Relaxed structures from a DFT study of an O vacancy near the interface of orthorhombic Hf0.5Zr0.5O2(100) on amorphous SiO2

They can include metastable forms and reference structures, such as a clean host or a free molecule. Learned potentials proposed many of the starting structures, and made any amorphous part.

A reaction's end (H2Hf25O174Si37Zr25), relaxed in r2SCAN:
263
Lattice="11.3069 0 0 0.0483 11.343 0 0 0 25.8547" pbc="T T T"
O 11.176 10.26 0.031
O 2.87 5.993 0.128
O 6.723 1.057 0.158
O 4.941 7.648 0.231
O 9.301 1.864 0.275
O 0.352 6.767 0.278
O 7.266 8.836 0.261
O 4.877 4.109 0.39
O 2.437 10.906 0.356
Zr 2.414 1.831 0.95
Zr 9.109 4.104 0.94
Hf 1.095 4.965 0.941
Hf 3.549 9.288 1.045
Zr 11.288 8.585 1.173
Zr 4.635 5.83 1.285
Zr 6.828 10.687 1.278
Hf 10.46 0.6 1.438
Hf 5.905 2.768 1.351
Hf 8.229 7.381 1.386
O 8.793 10.734 1.741
O 4.246 1.588 1.773
O 10.914 3.676 1.821
O 6.59 6.186 1.843
O 1.858 8.432 1.861
O 7.68 3.312 2.42
O 2.022 3.402 2.437
O 5.309 10.077 2.4
O 0.93 1.082 2.46
O 9.904 7.919 2.543
O 3.186 5.578 2.643
O 8.891 5.6 2.577
O 6.476 1.017 2.745
O 4.153 7.911 2.657
O 11.035 10.223 2.683
O 0.689 6.126 2.918
O 5.279 4.03 2.994
O 7.48 8.664 2.961
O 3.001 10.722 3.023
O 9.78 1.615 3.106
Zr 4.587 0.505 3.62
Zr 0.256 2.851 3.618
Zr 7.053 5.114 3.646
Zr 2.416 7.327 3.616
Zr 9.263 9.692 3.719
Hf 7.942 1.811 4.021
Hf 3.424 4.079 4.016
Hf 10.3 6.298 4.011
Hf 5.646 8.588 3.959
Hf 1.249 10.882 3.983
O 3.488 1.99 4.453
O 10.326 4.239 4.51
O 5.815 6.528 4.461
O 1.241 8.793 4.493
O 8.087 11.098 4.521
O 0.501 1.284 5.037
O 5.061 10.338 5.029
O 7.29 3.558 5.058
O 2.75 5.816 5.118
O 9.569 8.089 5.05
O 1.673 3.56 5.233
O 8.465 5.83 5.221
O 6.177 1.298 5.339
O 3.941 8.085 5.267
O 10.711 10.384 5.276
O 4.679 4.255 5.715
O 0.183 6.522 5.713
O 6.96 8.812 5.67
O 2.471 11.085 5.718
O 9.162 2.018 5.759
Zr 2.302 1.807 6.292
Zr 9.103 4.086 6.304
Zr 4.57 6.349 6.289
Zr 0.073 8.634 6.276
Zr 6.847 10.893 6.294
Hf 10.365 0.638 6.618
Hf 8.119 7.431 6.594
Hf 3.646 9.683 6.619
Hf 5.855 2.884 6.669
Hf 1.363 5.141 6.663
O 6.425 6.239 7.113
O 1.923 8.56 7.132
O 4.131 1.745 7.187
O 10.948 3.981 7.164
O 8.679 10.841 7.172
O 0.825 1.138 7.615
O 9.887 7.965 7.645
O 7.62 3.444 7.727
O 3.142 5.665 7.703
O 5.396 10.244 7.659
O 11.038 10.228 7.841
O 1.99 3.402 7.947
O 8.776 5.7 7.854
O 4.274 7.989 7.88
O 6.523 1.17 7.987
O 0.748 6.278 8.349
O 7.508 8.577 8.329
O 9.762 1.764 8.428
O 5.233 3.96 8.431
O 3.055 10.823 8.389
Zr 6.936 5.236 8.932
Zr 2.501 7.446 8.899
Zr 9.211 9.758 8.896
Zr 4.735 0.662 8.978
Zr 0.177 2.896 8.962
Hf 10.207 6.442 9.19
Hf 1.213 10.844 9.169
Hf 5.697 8.724 9.299
Hf 7.925 1.95 9.358
Hf 3.415 4.059 9.367
O 5.698 6.632 9.706
O 1.206 8.786 9.667
O 10.306 4.373 9.816
O 3.513 1.981 10.014
O 8.274 11.297 9.973
O 0.611 1.231 10.141
O 9.599 8.175 10.241
O 2.723 5.847 10.277
O 5.166 10.486 10.252
O 7.303 3.73 10.431
O 8.412 5.997 10.423
O 10.703 10.401 10.38
O 6.181 1.484 10.639
O 1.605 3.567 10.645
O 3.886 8.232 10.575
O 11.298 6.559 11.04
O 7.021 8.972 10.951
O 9.156 2.235 11.148
O 4.659 4.328 11.055
O 2.25 10.867 11.163
Zr 9.083 4.299 11.508
Zr 4.444 6.433 11.477
Zr 0.122 8.688 11.464
Zr 2.147 1.596 11.557
Hf 9.998 0.449 11.683
Zr 6.737 10.989 11.693
Hf 8.232 7.586 11.845
Hf 1.219 5.278 11.901
Hf 5.911 3.081 12.11
O 6.38 6.4 12.199
O 1.809 8.249 12.325
Hf 3.323 9.531 12.36
O 10.908 4.008 12.519
O 0.21 1.549 12.644
O 8.461 11.158 12.607
O 2.988 5.864 12.869
O 9.875 8.226 12.896
O 3.45 1.05 13.013
O 8.792 5.843 13.024
O 10.974 10.366 12.966
O 6.071 1.306 13.149
O 5.144 10.425 13.092
O 4.61 7.782 13.225
O 1.884 3.358 13.327
O 7.453 3.84 13.255
O 7.286 8.342 13.538
Si 0.264 2.89 13.557
O 4.555 3.503 13.577
Si 6.106 7.292 13.599
Si 4.783 0.537 13.798
O 0.783 5.879 13.837
Si 10.321 9.322 14.037
Si 7.792 5.197 14.142
O 2.67 9.901 14.223
Si 3.197 3.577 14.407
Si 2.265 6.176 14.368
O 6.517 6.089 14.668
H 0.873 1.939 14.775
O 10.431 3.031 14.783
O 0.273 8.739 14.85
H 9.738 3.722 14.984
O 9.17 9.633 15.133
O 2.919 4.95 15.211
O 2.509 7.494 15.247
Si 1.834 8.977 15.242
O 4.78 0.653 15.428
O 2.97 2.421 15.51
O 8.718 4.924 15.476
O 0.246 0.213 15.929
Si 11.129 1.795 15.963
Si 4.174 1.833 16.394
O 9.417 7.345 16.406
O 9.594 1.59 16.53
O 5.201 3.089 16.583
Si 9.143 8.946 16.613
Si 9.407 5.773 16.737
O 1.709 9.581 16.765
O 0.619 2.719 17.045
O 10.829 5.052 17.002
Si 0.429 10.508 17.165
O 7.617 3.008 17.448
O 7.714 9.141 17.398
O 10.369 9.636 17.43
Si 6.141 3.49 17.834
O 3.702 1.402 17.893
Si 8.87 2.101 17.862
Si 11.207 3.808 18.005
O 8.671 5.526 18.132
O 6.15 5.071 18.218
O 0.588 0.094 18.488
O 8.354 0.824 18.685
O 9.925 3.046 18.667
Si 7.066 8.884 18.888
Si 7.38 5.772 19.045
O 5.639 2.637 19.112
O 0.824 4.319 19.206
O 5.462 9.015 19.203
O 7.339 7.351 19.271
Si 4.281 1.798 19.375
O 1.346 6.877 19.646
O 0.735 9.391 19.925
O 7.794 9.909 19.901
Si 0.328 10.934 19.997
Si 8.563 11.316 20.039
O 4.663 0.451 20.153
Si 1.234 5.404 20.311
O 3.347 2.636 20.418
O 10.092 11.04 20.382
O 7.54 5.065 20.482
Si 1.593 8.207 20.543
O 3.146 8.646 20.515
Si 4.748 8.745 20.654
O 2.687 5.082 20.912
O 1.074 0.436 21.103
O 7.938 0.864 21.231
O 5.134 4.351 21.213
Si 3.621 3.895 21.439
O 5.297 7.397 21.369
O 0.223 5.48 21.587
Si 4.699 0.111 21.742
Si 6.631 4.594 21.733
O 5.136 9.896 21.734
O 0.974 7.942 22.023
O 7.259 3.226 22.287
O 3.283 0.334 22.429
Si 7.239 1.629 22.431
O 5.735 1.055 22.547
Si 1.717 0.631 22.561
Si 0.442 6.589 22.767
O 6.537 5.72 22.896
Si 5.514 6.981 22.922
O 3.414 3.67 23.038
O 1.439 2.121 23.133
O 4.114 6.662 23.649
O 10.398 6.702 23.643
O 1.191 10.92 23.662
O 8.089 1.343 23.785
O 1.631 6.224 23.786
O 6.212 8.186 23.77
Si 2.536 2.843 24.129
Si 2.829 6.934 24.635
O 3.327 1.726 24.97
O 2.668 8.463 25.136
Si 10.195 6.418 25.245
Si 7.924 1.881 25.277
Si 5.887 8.668 25.259
Si 1.123 11.093 25.253
O 1.876 3.575 25.476
O 10.689 4.776 25.517
O 7.437 3.388 25.624
O 5.211 10.096 25.623
O 0.586 1.219 25.781
O 8.643 5.879 25.805
O 9.686 7.964 25.831

A reaction's end (H2Hf25O174Si37Zr25), relaxed in r2SCAN:
263
Lattice="11.3069 0 0 0.0483 11.343 0 0 0 25.8547" pbc="T T T"
O 11.19 10.263 0.019
O 6.736 1.057 0.117
O 2.871 6.009 0.116
O 4.936 7.66 0.236
O 9.305 1.859 0.256
O 0.353 6.774 0.282
O 7.26 8.842 0.274
O 4.882 4.12 0.386
O 2.443 10.926 0.372
Zr 9.11 4.105 0.934
Zr 2.412 1.834 0.957
Hf 1.097 4.976 0.953
Hf 3.547 9.307 1.078
Zr 11.287 8.593 1.175
Hf 5.907 2.769 1.334
Zr 4.627 5.839 1.283
Zr 6.825 10.707 1.272
Hf 10.456 0.598 1.43
Hf 8.225 7.381 1.391
O 8.791 10.726 1.733
O 4.248 1.587 1.774
O 10.912 3.677 1.82
O 6.583 6.185 1.846
O 1.852 8.433 1.874
O 7.673 3.311 2.411
O 2.013 3.393 2.447
O 5.317 10.073 2.41
O 0.922 1.075 2.463
O 9.904 7.914 2.547
O 3.169 5.569 2.633
O 8.883 5.595 2.58
O 6.478 1.019 2.723
O 4.147 7.902 2.667
O 11.026 10.221 2.682
O 0.678 6.116 2.927
O 5.269 4.02 2.993
O 7.481 8.64 2.98
O 2.999 10.71 3.025
O 9.77 1.612 3.099
Zr 4.591 0.503 3.623
Zr 0.244 2.84 3.62
Zr 7.042 5.105 3.645
Zr 2.407 7.317 3.625
Zr 9.255 9.681 3.722
Hf 7.934 1.803 4.015
Hf 3.412 4.067 4.014
Hf 10.287 6.289 4.018
Hf 5.641 8.576 3.968
Hf 1.242 10.869 3.985
O 3.466 1.973 4.449
O 10.314 4.225 4.519
O 5.801 6.511 4.468
O 1.229 8.779 4.502
O 8.066 11.087 4.508
O 0.483 1.27 5.042
O 5.042 10.323 5.03
O 7.277 3.544 5.059
O 2.734 5.798 5.118
O 9.555 8.077 5.059
O 1.657 3.544 5.243
O 8.453 5.815 5.229
O 6.151 1.286 5.313
O 3.926 8.065 5.273
O 10.702 10.368 5.278
O 4.66 4.237 5.718
O 0.164 6.504 5.725
O 6.942 8.793 5.683
O 2.448 11.066 5.724
O 9.143 1.997 5.764
Zr 2.278 1.788 6.296
Zr 9.086 4.068 6.31
Zr 4.551 6.326 6.295
Zr 0.051 8.618 6.289
Zr 6.826 10.879 6.29
Hf 10.344 0.614 6.624
Hf 8.104 7.412 6.606
Hf 3.617 9.658 6.624
Hf 5.837 2.863 6.664
Hf 1.336 5.119 6.673
O 6.412 6.212 7.122
O 1.897 8.525 7.142
O 8.668 10.797 7.141
O 4.107 1.726 7.175
O 10.92 3.955 7.188
O 0.802 1.121 7.637
O 7.602 3.418 7.74
O 3.115 5.639 7.706
O 9.872 7.94 7.661
O 5.371 10.215 7.652
O 6.484 1.158 7.949
O 8.767 5.67 7.87
O 4.239 7.956 7.883
O 11.019 10.214 7.859
O 1.957 3.383 7.962
O 7.487 8.531 8.342
O 9.733 1.722 8.439
O 5.216 3.936 8.436
O 0.72 6.248 8.369
O 3.018 10.795 8.39
Zr 6.922 5.204 8.939
Zr 2.467 7.414 8.915
Zr 9.183 9.747 8.908
Zr 4.705 0.629 8.964
Zr 0.159 2.854 8.983
Hf 10.181 6.418 9.216
Hf 1.181 10.838 9.198
Hf 7.89 1.894 9.348
Hf 5.669 8.672 9.287
Hf 3.396 4.03 9.363
O 5.649 6.57 9.699
O 1.173 8.775 9.682
O 8.072 11.217 9.823
O 10.311 4.33 9.885
O 3.468 1.956 9.953
O 0.584 1.215 10.192
O 5.119 10.434 10.239
O 2.69 5.803 10.287
O 9.578 8.156 10.261
O 8.4 5.96 10.434
O 10.648 10.423 10.42
O 7.285 3.695 10.475
O 6.111 1.463 10.629
O 3.849 8.181 10.579
O 1.575 3.532 10.691
O 6.92 8.86 10.965
O 9.118 2.143 11.14
O 4.618 4.259 11.074
O 11.278 6.518 11.074
O 2.271 10.855 11.179
Zr 9.063 4.246 11.534
Zr 4.419 6.382 11.478
Zr 0.095 8.672 11.472
Zr 2.185 1.585 11.573
Zr 6.712 10.914 11.619
Hf 10.045 0.453 11.83
Hf 1.173 5.217 11.949
Hf 8.212 7.555 11.867
Hf 5.904 3.045 12.114
O 6.356 6.317 12.19
O 1.783 8.243 12.337
Hf 3.328 9.489 12.34
O 8.491 10.782 12.377
O 0.393 1.451 12.746
O 10.82 3.881 12.721
O 2.942 5.838 12.87
O 9.882 8.167 12.929
O 3.59 1.124 12.961
O 8.763 5.79 13.007
O 11.015 10.32 13.012
O 5.145 10.402 13.092
O 6.204 1.25 13.159
O 4.604 7.716 13.23
O 7.514 3.736 13.318
O 1.912 3.322 13.364
O 4.612 3.516 13.626
Si 6.09 7.184 13.605
O 7.276 8.233 13.579
H 8.464 2.086 13.728
Si 0.305 2.792 13.671
Si 4.864 0.531 13.786
O 9.239 1.494 13.793
O 0.763 5.856 13.871
Si 10.324 9.273 14.044
Si 7.835 5.136 14.189
O 2.663 9.902 14.194
Si 3.225 3.584 14.415
Si 2.248 6.172 14.385
H 9.012 0.868 14.496
O 6.489 5.97 14.654
O 0.258 8.726 14.905
O 9.168 9.713 15.099
O 2.937 4.957 15.222
Si 1.831 8.995 15.23
O 2.494 7.503 15.252
O 4.839 0.69 15.417
O 2.979 2.407 15.503
O 8.748 5.029 15.522
O 0.36 0.439 15.914
Si 11.252 2.012 15.898
O 9.671 1.982 16.348
Si 4.21 1.862 16.385
O 9.454 7.469 16.446
O 5.219 3.138 16.574
Si 9.166 9.063 16.607
Si 9.444 5.88 16.734
O 1.725 9.694 16.717
O 0.729 2.905 17.008
O 10.902 5.232 17.019
Si 0.486 10.669 17.119
O 7.633 3.099 17.45
O 7.733 9.266 17.378
O 10.389 9.843 17.355
Si 8.962 2.281 17.778
Si 6.153 3.578 17.824
O 3.738 1.443 17.887
Si 11.293 3.973 17.979
O 8.71 5.622 18.138
O 6.176 5.161 18.203
O 0.653 0.198 18.479
O 8.567 0.914 18.533
O 10.01 3.188 18.617
Si 7.088 9.002 18.871
Si 7.407 5.878 19.028
O 5.652 2.721 19.101
O 0.912 4.421 19.2
O 7.375 7.466 19.244
O 5.485 9.106 19.204
Si 4.304 1.866 19.368
O 1.439 6.962 19.663
O 7.813 10.082 19.834
Si 8.59 0.12 19.944
O 0.746 9.453 19.889
Si 0.376 11.007 19.978
O 4.689 0.517 20.14
Si 1.296 5.491 20.325
O 3.368 2.7 20.415
O 10.14 11.14 20.365
O 7.544 5.18 20.472
Si 1.62 8.301 20.555
O 3.164 8.783 20.551
Si 4.773 8.837 20.66
O 2.726 5.144 20.962
O 1.144 0.46 21.104
O 7.991 1.069 21.088
O 5.167 4.385 21.232
O 5.295 7.471 21.362
Si 3.652 3.94 21.461
O 0.244 5.568 21.565
Si 4.754 0.189 21.73
Si 6.661 4.682 21.73
O 5.206 9.978 21.732
O 0.97 8.029 22.024
O 7.331 3.336 22.29
O 3.348 0.404 22.442
Si 7.309 1.734 22.368
O 5.81 1.148 22.487
Si 1.772 0.662 22.568
Si 0.447 6.663 22.762
O 6.548 5.804 22.892
Si 5.509 7.049 22.916
O 1.466 2.147 23.139
O 3.442 3.695 23.056
O 4.113 6.715 23.64
O 10.403 6.736 23.644
O 8.131 1.391 23.731
O 1.248 10.94 23.661
O 1.635 6.287 23.774
O 6.198 8.251 23.772
Si 2.558 2.867 24.144
Si 2.832 6.973 24.639
O 3.343 1.746 24.984
Si 7.937 1.889 25.241
Si 10.198 6.429 25.246
O 2.665 8.496 25.157
Si 5.878 8.69 25.274
Si 1.14 11.101 25.253
O 1.884 3.59 25.488
O 10.693 4.786 25.516
O 7.445 3.392 25.608
O 5.204 10.115 25.647
O 0.591 1.225 25.778
O 8.645 5.884 25.805
O 9.684 7.971 25.837

A reaction's end (H2Hf25O174Si37Zr25), relaxed in r2SCAN:
263
Lattice="11.3069 0 0 0.0483 11.343 0 0 0 25.8547" pbc="T T T"
O 11.188 10.252 0.042
O 2.871 5.985 0.137
O 6.706 1.07 0.214
O 4.953 7.635 0.213
O 7.272 8.83 0.229
O 9.293 1.895 0.316
O 0.359 6.773 0.277
O 4.843 4.093 0.423
O 2.451 10.902 0.363
Zr 2.416 1.842 0.946
Zr 9.11 4.128 0.975
Hf 1.095 4.971 0.952
Hf 3.56 9.271 1.021
Zr 11.294 8.583 1.188
Zr 4.64 5.832 1.292
Zr 6.831 10.67 1.285
Hf 10.465 0.607 1.449
Hf 5.897 2.78 1.403
Hf 8.228 7.392 1.385
O 8.799 10.744 1.74
O 4.237 1.59 1.78
O 10.918 3.694 1.844
O 6.598 6.183 1.848
O 1.871 8.438 1.855
O 2.03 3.415 2.436
O 5.301 10.089 2.395
O 0.941 1.094 2.467
O 7.692 3.321 2.463
O 9.899 7.931 2.549
O 8.899 5.617 2.587
O 4.169 7.916 2.647
O 3.196 5.592 2.657
O 11.043 10.233 2.693
O 6.473 1.024 2.771
O 0.697 6.152 2.92
O 7.475 8.699 2.938
O 5.288 4.043 3.02
O 3.004 10.729 3.05
O 9.795 1.616 3.123
Zr 4.584 0.512 3.63
Zr 0.268 2.859 3.629
Zr 2.431 7.347 3.62
Zr 7.068 5.128 3.666
Zr 9.274 9.707 3.726
Hf 7.952 1.821 4.038
Hf 3.429 4.097 4.031
Hf 10.313 6.316 4.021
Hf 5.65 8.607 3.963
Hf 1.256 10.896 3.998
O 3.5 2.008 4.464
O 10.342 4.255 4.519
O 5.828 6.549 4.463
O 1.247 8.804 4.495
O 8.098 11.108 4.523
O 5.076 10.354 5.039
O 0.519 1.301 5.062
O 7.304 3.575 5.081
O 2.762 5.838 5.126
O 9.583 8.109 5.056
O 1.683 3.579 5.234
O 8.481 5.847 5.224
O 3.953 8.104 5.265
O 10.729 10.4 5.291
O 6.201 1.312 5.352
O 4.689 4.273 5.724
O 0.191 6.539 5.721
O 6.975 8.825 5.666
O 2.481 11.101 5.734
O 9.181 2.03 5.773
Zr 2.326 1.829 6.304
Zr 9.126 4.102 6.311
Zr 4.595 6.368 6.292
Zr 0.088 8.654 6.291
Zr 6.872 10.908 6.302
Hf 10.39 0.655 6.639
Hf 8.14 7.452 6.6
Hf 3.663 9.704 6.628
Hf 5.881 2.9 6.676
Hf 1.382 5.163 6.666
O 6.454 6.25 7.11
O 1.946 8.567 7.127
O 4.154 1.757 7.189
O 10.968 3.996 7.178
O 8.709 10.85 7.156
O 9.912 7.984 7.649
O 0.856 1.165 7.663
O 7.656 3.455 7.74
O 3.166 5.69 7.705
O 5.419 10.264 7.675
O 2.02 3.427 7.925
O 8.807 5.718 7.854
O 4.301 8.008 7.876
O 11.062 10.258 7.871
O 6.535 1.204 7.983
O 7.533 8.589 8.325
O 9.789 1.762 8.446
O 5.272 3.991 8.425
O 0.776 6.302 8.352
O 3.068 10.832 8.4
Zr 6.981 5.245 8.929
Zr 2.523 7.48 8.896
Zr 9.223 9.791 8.916
Zr 4.764 0.667 8.987
Zr 0.212 2.922 8.972
Hf 10.235 6.468 9.194
Hf 1.231 10.899 9.205
Hf 3.451 4.089 9.339
Hf 5.728 8.747 9.301
Hf 7.958 1.94 9.362
O 5.738 6.646 9.689
O 1.23 8.838 9.664
O 10.34 4.393 9.83
O 8.151 11.264 9.865
O 3.533 2.016 9.958
O 0.602 1.277 10.238
O 9.642 8.204 10.243
O 2.768 5.872 10.266
O 5.168 10.492 10.287
O 7.351 3.732 10.439
O 8.454 6.012 10.421
O 10.704 10.466 10.437
O 1.618 3.611 10.581
O 3.92 8.243 10.551
O 6.192 1.499 10.651
O 0.042 6.595 11.029
O 7.051 8.969 10.954
O 4.689 4.323 11.054
O 9.219 2.217 11.17
O 2.295 10.921 11.164
Zr 9.115 4.303 11.515
Zr 4.51 6.444 11.453
Zr 0.173 8.719 11.469
Zr 2.243 1.671 11.561
Zr 6.831 10.999 11.674
Hf 10.223 0.537 11.813
Hf 8.289 7.601 11.846
Hf 1.291 5.312 11.86
Hf 5.967 3.08 12.108
O 6.441 6.408 12.176
O 1.876 8.3 12.294
Hf 3.417 9.572 12.291
O 8.588 11.165 12.518
O 10.926 4.019 12.564
O 0.464 1.583 12.834
O 3.057 5.901 12.835
O 3.622 1.12 12.928
O 9.931 8.258 12.901
O 8.836 5.859 13.016
O 11.076 10.385 13.035
O 2.071 3.41 13.126
O 5.227 10.444 13.095
O 6.221 1.31 13.178
O 7.539 3.825 13.248
O 4.677 7.808 13.182
O 7.346 8.341 13.543
Si 0.41 3.032 13.591
O 4.685 3.529 13.618
Si 6.159 7.295 13.579
Si 4.896 0.566 13.779
O 0.852 5.924 13.781
Si 7.847 5.196 14.139
Si 10.391 9.32 14.061
O 2.739 9.936 14.156
Si 3.261 3.597 14.329
Si 2.333 6.194 14.327
O 10.085 2.078 14.65
H 9.155 2.349 14.646
O 6.544 6.079 14.634
O 0.349 8.716 14.853
H 0.594 3.439 14.962
O 2.957 4.95 15.162
O 2.609 7.511 15.197
Si 1.927 8.987 15.163
O 9.245 9.645 15.163
O 4.799 0.714 15.406
O 2.892 2.404 15.382
O 8.708 4.923 15.483
O 0.151 0.183 15.935
Si 10.62 1.528 16.151
Si 4.085 1.869 16.325
O 9.446 7.341 16.391
O 5.03 3.195 16.517
Si 9.211 8.933 16.636
Si 9.375 5.766 16.712
O 1.835 9.621 16.677
O 9.231 1.238 16.9
O 0.203 2.584 17.001
O 10.783 5.047 17.053
Si 0.531 10.453 17.14
O 7.441 3.075 17.381
O 7.791 9.153 17.442
O 10.488 9.567 17.431
O 3.616 1.429 17.825
Si 5.97 3.619 17.754
Si 11.005 3.758 18.02
Si 8.543 2.136 18.06
O 6.044 5.196 18.136
O 8.591 5.557 18.091
O 0.846 11.337 18.468
O 9.687 3.083 18.716
Si 7.054 8.89 18.896
O 7.834 1.095 19.045
O 5.459 2.794 19.04
Si 7.304 5.802 19
O 0.687 4.203 19.21
O 5.433 8.998 19.152
Si 4.186 1.84 19.309
O 7.326 7.367 19.316
O 1.175 6.823 19.604
O 7.729 9.925 19.934
Si 0.277 10.918 19.929
O 10.017 11.204 19.929
O 0.555 9.345 20.012
Si 8.397 0.009 20.103
O 4.669 0.514 20.077
Si 1.124 5.34 20.271
O 3.05 8.583 20.346
O 3.223 2.614 20.378
O 7.427 5.005 20.391
Si 1.494 8.149 20.495
Si 4.649 8.716 20.572
O 2.613 5.066 20.815
O 0.88 0.396 21.142
O 5.039 4.303 21.216
O 5.202 7.393 21.335
Si 3.514 3.875 21.397
O 8.106 0.632 21.536
O 0.18 5.411 21.601
O 4.971 9.891 21.645
Si 4.631 0.126 21.658
Si 6.556 4.536 21.668
O 1.004 7.856 22.014
O 7.212 3.148 22.159
O 3.203 0.411 22.3
Si 1.634 0.624 22.544
O 5.715 0.988 22.495
Si 7.221 1.571 22.474
O 6.499 5.691 22.811
Si 0.439 6.527 22.772
Si 5.477 6.958 22.878
O 3.281 3.667 22.991
O 1.333 2.101 23.139
O 4.1 6.622 23.638
O 10.397 6.686 23.647
O 6.184 8.162 23.73
O 1.216 10.893 23.675
O 1.621 6.171 23.802
O 8.022 1.416 23.864
Si 2.448 2.832 24.111
Si 2.822 6.905 24.631
O 3.269 1.719 24.932
O 2.675 8.441 25.119
Si 5.892 8.654 25.228
Si 10.196 6.422 25.253
Si 1.135 11.085 25.264
Si 7.897 1.918 25.355
O 1.84 3.574 25.474
O 10.682 4.782 25.538
O 5.218 10.083 25.603
O 7.407 3.42 25.699
O 0.583 1.209 25.788
O 8.64 5.889 25.81
O 9.694 7.968 25.836
